Relaxed structures from a DFT study of these cases:
- Fe (Im-3m)
- pseudomorphic Fe on bare TiN(100)

They can include metastable forms and reference structures, such as a clean host or a free molecule. Learned potentials proposed many of the starting structures, and made any amorphous part.

Whole layers (FeN8Ti8, net moment 3.2 μB), relaxed in r2SCAN+rVV10 with the first 4 atoms held:
17
Lattice="2.4854 -1.6569 0 1.6569 2.4854 0 0 0 36.8" pbc="T T F"
Ti 0 0 2
N 2.071 0.414 2
N 0 0 4.112
Ti 2.071 0.414 4.112
Ti 0 0 6.226
N 2.071 0.414 6.23
N 0 0 8.326
Ti 2.071 0.414 8.354
Ti 0 0 10.443
N 2.071 0.414 10.452
Ti 2.071 0.414 12.539
N 4.141 0.828 12.563
Ti 0.004 0.001 14.682
N 2.073 0.415 14.686
N 0.011 0.002 16.734
Ti 2.059 0.412 16.808
Fe 0.172 0.038 18.675

Whole layers (FeN8Ti8, net moment 3.1 μB), relaxed in r2SCAN+rVV10 with the first 4 atoms held:
17
Lattice="2.4854 -1.6569 0 1.6569 2.4854 0 0 0 36.8" pbc="T T F"
Ti 0 0 2
N 2.071 0.414 2
N 0 0 4.112
Ti 2.071 0.414 4.112
Ti 0 0 6.234
N 2.071 0.414 6.229
N 2.485 -1.656 8.328
Ti 2.07 0.415 8.355
Ti 2.484 -1.656 10.439
N 2.07 0.415 10.46
N 2.484 -1.656 12.561
Ti 2.07 0.415 12.562
Ti 2.484 -1.656 14.679
N 2.07 0.415 14.678
Ti 2.07 0.415 16.749
N 2.484 -1.656 16.847
Fe 3.313 -0.414 18.87

Whole layers (FeN8Ti8, net moment 3.1 μB), relaxed in r2SCAN+rVV10 with the first 4 atoms held:
17
Lattice="2.4854 -1.6569 0 1.6569 2.4854 0 0 0 36.8" pbc="T T F"
Ti 0 0 2
N 2.071 0.414 2
N 0 0 4.112
Ti 2.071 0.414 4.112
Ti 0 0 6.233
N 2.071 0.414 6.228
N 0 0 8.327
Ti 2.071 0.414 8.354
Ti 0 0 10.437
N 2.071 0.414 10.458
N 0 0 12.559
Ti 2.071 0.414 12.56
Ti 0 0 14.678
N 2.071 0.414 14.675
Ti 2.071 0.414 16.746
N 0 0 16.845
Fe 1.243 -0.828 18.867

Whole layers (FeN8Ti8, net moment 2.9 μB), relaxed in PBEsol with the first 4 atoms held:
17
Lattice="2.4854 -1.6569 0 1.6569 2.4854 0 0 0 36.8" pbc="T T F"
Ti 0 0 2
N 2.071 0.414 2
N 0 0 4.112
Ti 2.071 0.414 4.112
Ti 0 0 6.209
N 2.071 0.414 6.213
N 0 0 8.293
Ti 2.071 0.414 8.324
Ti 0 0 10.395
N 2.071 0.414 10.408
N 0 0 12.501
Ti 2.071 0.414 12.484
Ti 0 0 14.6
N 2.071 0.414 14.604
N 0 0 16.666
Ti 2.071 0.414 16.67
Fe 0 0 18.534

Whole layers (FeN8Ti8, net moment 3 μB), relaxed in rev-vdW-DF2 with the first 4 atoms held:
17
Lattice="2.4854 -1.6569 0 1.6569 2.4854 0 0 0 36.8" pbc="T T F"
Ti 0 0 2
N 2.071 0.414 2
N 0 0 4.112
Ti 2.071 0.414 4.112
Ti 0 0 6.232
N 2.072 0.414 6.236
N 0.001 0 8.335
Ti 2.072 0.414 8.367
Ti 0.001 0 10.456
N 2.072 0.414 10.47
N 0.001 0 12.581
Ti 2.072 0.415 12.566
Ti 0.002 0 14.7
N 2.072 0.415 14.706
N 0.004 0.001 16.787
Ti 2.075 0.415 16.793
Fe 0.003 0.001 18.696

Whole layers (FeN8Ti8, net moment 3 μB), relaxed in RPBE with the first 4 atoms held:
17
Lattice="2.4854 -1.6569 0 1.6569 2.4854 0 0 0 36.8" pbc="T T F"
Ti 0 0 2
N 2.071 0.414 2
N 0 0 4.112
Ti 2.071 0.414 4.112
N 2.07 0.414 6.272
Ti 4.141 0.828 6.271
Ti 2.07 0.414 8.434
N 4.141 0.828 8.404
N 2.069 0.414 10.569
Ti 4.14 0.828 10.556
Ti 2.068 0.414 12.697
N 4.139 0.828 12.712
N 2.068 0.414 14.872
Ti 4.14 0.828 14.864
Ti 2.068 0.413 16.993
N 4.14 0.828 16.983
Fe 0.001 0 18.948

Whole layers (FeN8Ti8, net moment 3.2 μB), relaxed in r2SCAN+rVV10 with the first 4 atoms held:
17
Lattice="2.4854 -1.6569 0 1.6569 2.4854 0 0 0 36.8" pbc="T T F"
Ti 0 0 2
N 2.071 0.414 2
N 0 0 4.112
Ti 2.071 0.414 4.112
Ti 0.001 0 6.226
N 2.072 0.414 6.23
N 0.001 -0.001 8.326
Ti 2.072 0.414 8.354
Ti 0.002 -0.001 10.444
N 2.073 0.414 10.452
Ti 2.073 0.414 12.539
N 0.003 0 12.564
N 2.073 0.413 14.687
Ti 1.658 2.482 14.683
N 1.654 2.476 16.734
Ti 2.082 0.425 16.811
Fe 1.562 2.338 18.672

Whole layers (FeN8Ti8, net moment 3.2 μB), relaxed in r2SCAN+rVV10 with the first 4 atoms held:
17
Lattice="2.4854 -1.6569 0 1.6569 2.4854 0 0 0 36.8" pbc="T T F"
Ti 0 0 2
N 2.071 0.414 2
N 0 0 4.112
Ti 2.071 0.414 4.112
Ti 0 0 6.226
N 2.071 0.414 6.23
N 2.485 -1.657 8.325
Ti 2.071 0.414 8.354
Ti 0 0 10.443
N 2.071 0.414 10.451
Ti 2.071 0.414 12.538
N 1.657 2.484 12.563
Ti 2.485 -1.654 14.681
N 2.071 0.416 14.686
N 2.483 -1.647 16.734
Ti 2.074 0.401 16.808
Fe 2.447 -1.484 18.675

Whole layers (FeN8Ti8, net moment 3.2 μB), relaxed in r2SCAN+rVV10 with the first 4 atoms held:
17
Lattice="2.4854 -1.6569 0 1.6569 2.4854 0 0 0 36.8" pbc="T T F"
Ti 0 0 2
N 2.071 0.414 2
N 0 0 4.112
Ti 2.071 0.414 4.112
Ti 0 0 6.226
N 2.071 0.414 6.23
N 0 0 8.325
Ti 2.071 0.414 8.355
Ti 1.657 2.485 10.443
N 2.071 0.414 10.452
Ti 2.071 0.414 12.539
N 2.485 -1.656 12.564
N 2.071 0.412 14.686
Ti 1.658 2.482 14.682
N 1.66 2.474 16.735
Ti 2.069 0.426 16.808
Fe 1.697 2.311 18.675

Whole layers (Fe2N8Ti8, net moment 5.5 μB), relaxed in r2SCAN+rVV10 with the first 4 atoms held:
18
Lattice="2.4854 -1.6569 0 1.6569 2.4854 0 0 0 36.8" pbc="T T F"
Ti 0 0 2
N 2.071 0.414 2
N 0 0 4.112
Ti 2.071 0.414 4.112
Ti 2.485 -1.656 6.225
N 2.071 0.415 6.232
N 2.485 -1.656 8.327
Ti 2.071 0.415 8.356
Ti 2.485 -1.656 10.446
N 2.071 0.416 10.45
Ti 2.071 0.416 12.535
N 2.485 -1.655 12.567
Ti 2.485 -1.655 14.679
N 2.071 0.416 14.686
N 2.485 -1.655 16.735
Ti 2.071 0.417 16.801
Fe 2.486 -1.654 18.658
Fe 2.072 0.417 19.819

Whole layers (Fe2N8Ti8, net moment 5.1 μB), relaxed in PBEsol with the first 4 atoms held:
18
Lattice="2.4854 -1.6569 0 1.6569 2.4854 0 0 0 36.8" pbc="T T F"
Ti 0 0 2
N 2.071 0.414 2
N 0 0 4.112
Ti 2.071 0.414 4.112
Ti 0 0 6.209
N 2.071 0.414 6.213
N 0.001 0 8.297
Ti 2.072 0.414 8.321
Ti 0.001 0 10.402
N 2.072 0.415 10.405
N 0.001 0 12.505
Ti 2.072 0.415 12.479
Ti 0.001 0 14.598
N 2.072 0.415 14.612
N 0.001 0 16.648
Ti 2.072 0.415 16.698
Fe 0 0 18.522
Fe 2.071 0.414 19.664

Whole layers (Fe2N8Ti8, net moment 5.1 μB), relaxed in rev-vdW-DF2 with the first 4 atoms held:
18
Lattice="2.4854 -1.6569 0 1.6569 2.4854 0 0 0 36.8" pbc="T T F"
Ti 0 0 2
N 2.071 0.414 2
N 0 0 4.112
Ti 2.071 0.414 4.112
Ti 0 0 6.232
N 2.071 0.414 6.234
N 0 0 8.337
Ti 2.071 0.414 8.36
Ti 0 0 10.459
N 2.071 0.414 10.463
N 0 0 12.581
Ti 2.071 0.414 12.556
Ti 0 0 14.693
N 2.072 0.414 14.708
N 0 0 16.759
Ti 2.071 0.414 16.819
Fe 0.001 0 18.662
Fe 2.072 0.414 19.832

Whole layers (Fe2N8Ti8, net moment 5.2 μB), relaxed in RPBE with the first 4 atoms held:
18
Lattice="2.4854 -1.6569 0 1.6569 2.4854 0 0 0 36.8" pbc="T T F"
Ti 0 0 2
N 2.071 0.414 2
N 0 0 4.112
Ti 2.071 0.414 4.112
Ti 0 0 6.272
N 2.071 0.414 6.271
N 0 0 8.408
Ti 2.072 0.414 8.429
Ti 0.001 0 10.562
N 2.072 0.414 10.566
N 0.001 0 12.716
Ti 2.072 0.415 12.691
Ti 0.001 0 14.863
N 2.072 0.415 14.878
N 0.001 0 16.958
Ti 2.072 0.414 17.028
Fe 0 0 18.902
Fe 2.071 0.414 20.125

Whole layers (Fe3N8Ti8, net moment 8.4 μB), relaxed in r2SCAN+rVV10 with the first 4 atoms held:
19
Lattice="2.4854 -1.6569 0 1.6569 2.4854 0 0 0 36.8" pbc="T T F"
Ti 0 0 2
N 2.071 0.414 2
N 0 0 4.112
Ti 2.071 0.414 4.112
Ti 0.001 0 6.223
N 2.072 0.415 6.231
N 0.002 0.001 8.324
Ti 2.073 0.415 8.355
Ti 0.002 0.001 10.442
N 2.074 0.416 10.449
Ti 2.074 0.416 12.534
N 0.003 0.002 12.565
Ti 0.003 0.002 14.683
N 2.075 0.416 14.681
N 0.003 0.002 16.727
Ti 2.075 0.416 16.814
Fe 0.004 0.002 18.651
Fe 2.075 0.417 19.967
Fe 0.004 0.002 21.225

Whole layers (Fe3N8Ti8, net moment 7.6 μB), relaxed in PBEsol with the first 4 atoms held:
19
Lattice="2.4854 -1.6569 0 1.6569 2.4854 0 0 0 36.8" pbc="T T F"
Ti 0 0 2
N 2.071 0.414 2
N 0 0 4.112
Ti 2.071 0.414 4.112
N 2.07 0.413 6.212
Ti 4.141 0.828 6.206
Ti 2.068 0.413 8.32
N 4.14 0.827 8.293
N 2.067 0.412 10.401
Ti 4.139 0.826 10.398
Ti 2.067 0.411 12.472
N 4.138 0.826 12.502
N 2.067 0.411 14.606
Ti 4.138 0.826 14.595
N 4.138 0.826 16.637
Ti 2.067 0.412 16.704
Fe 4.141 0.827 18.507
Fe 2.07 0.414 19.783
Fe 1.657 2.485 20.994

Whole layers (Fe3N8Ti8, net moment 7.7 μB), relaxed in rev-vdW-DF2 with the first 4 atoms held:
19
Lattice="2.4854 -1.6569 0 1.6569 2.4854 0 0 0 36.8" pbc="T T F"
Ti 0 0 2
N 2.071 0.414 2
N 0 0 4.112
Ti 2.071 0.414 4.112
Ti 0 0 6.229
N 2.071 0.414 6.235
N 0.001 0 8.336
Ti 2.072 0.415 8.362
Ti 0.001 0 10.46
N 2.072 0.415 10.463
N 0.001 0.001 12.584
Ti 2.072 0.415 12.554
Ti 0.001 0.001 14.697
N 2.072 0.415 14.708
N 0.001 0.001 16.755
Ti 2.072 0.415 16.835
Fe 0.001 0 18.656
Fe 2.071 0.414 19.955
Fe 4.142 0.828 21.201

Whole layers (Fe3N8Ti8, net moment 8 μB), relaxed in RPBE with the first 4 atoms held:
19
Lattice="2.4854 -1.6569 0 1.6569 2.4854 0 0 0 36.8" pbc="T T F"
Ti 0 0 2
N 2.071 0.414 2
N 0 0 4.112
Ti 2.071 0.414 4.112
Ti 0 0 6.269
N 2.071 0.414 6.272
N 0 0 8.406
Ti 2.071 0.414 8.431
Ti 0.001 0 10.562
N 2.072 0.415 10.565
N 0.001 0.001 12.718
Ti 2.072 0.415 12.688
Ti 0.001 0.001 14.868
N 2.072 0.415 14.876
N 0.001 0 16.957
Ti 2.072 0.415 17.043
Fe 0.001 0 18.904
Fe 2.072 0.415 20.258
Fe 0.001 0 21.564
